Relaxed crystal structures

CsNdMnS3 (Cmcm), relaxed in r2SCAN+rVV10:
{"group": "Cmcm", "cell": {"a": 4.14, "b": 15.18, "c": 10.991}, "sites": [["Cs", "4c", 0, 0.2625, 0.25], ["Nd", "4a", 0, 0, 0], ["Mn", "4c", 0, 0.5399, 0.25], ["S", "4c", 0, 0.9517, 0.25], ["S", "8f", 0, 0.3809, 0.5653]]}

CsAgNpS3 (Cmcm), relaxed in r2SCAN+rVV10:
{"group": "Cmcm", "cell": {"a": 4.102, "b": 15.105, "c": 10.474}, "sites": [["Cs", "4c", 0, 0.2589, 0.25], ["Ag", "4c", 0, 0.5447, 0.25], ["Np", "4a", 0, 0, 0], ["S", "4c", 0, 0.9456, 0.25], ["S", "8f", 0, 0.383, 0.5382]]}

CsGdCdTe3 (Cmcm), relaxed in r2SCAN+rVV10:
{"group": "Cmcm", "cell": {"a": 4.526, "b": 16.703, "c": 11.843}, "sites": [["Cs", "4c", 0, 0.2519, 0.25], ["Gd", "4a", 0, 0, 0], ["Cd", "4c", 0, 0.5407, 0.25], ["Te", "4c", 0, 0.9356, 0.25], ["Te", "8f", 0, 0.3743, 0.5471]]}

CsAgThS3 (Cmcm), relaxed in r2SCAN+rVV10:
{"group": "Cmcm", "cell": {"a": 4.206, "b": 15.064, "c": 10.74}, "sites": [["Cs", "4c", 0, 0.2589, 0.25], ["Ag", "4c", 0, 0.5427, 0.25], ["Th", "4a", 0, 0, 0], ["S", "4c", 0, 0.9436, 0.25], ["S", "8f", 0, 0.38, 0.5432]]}
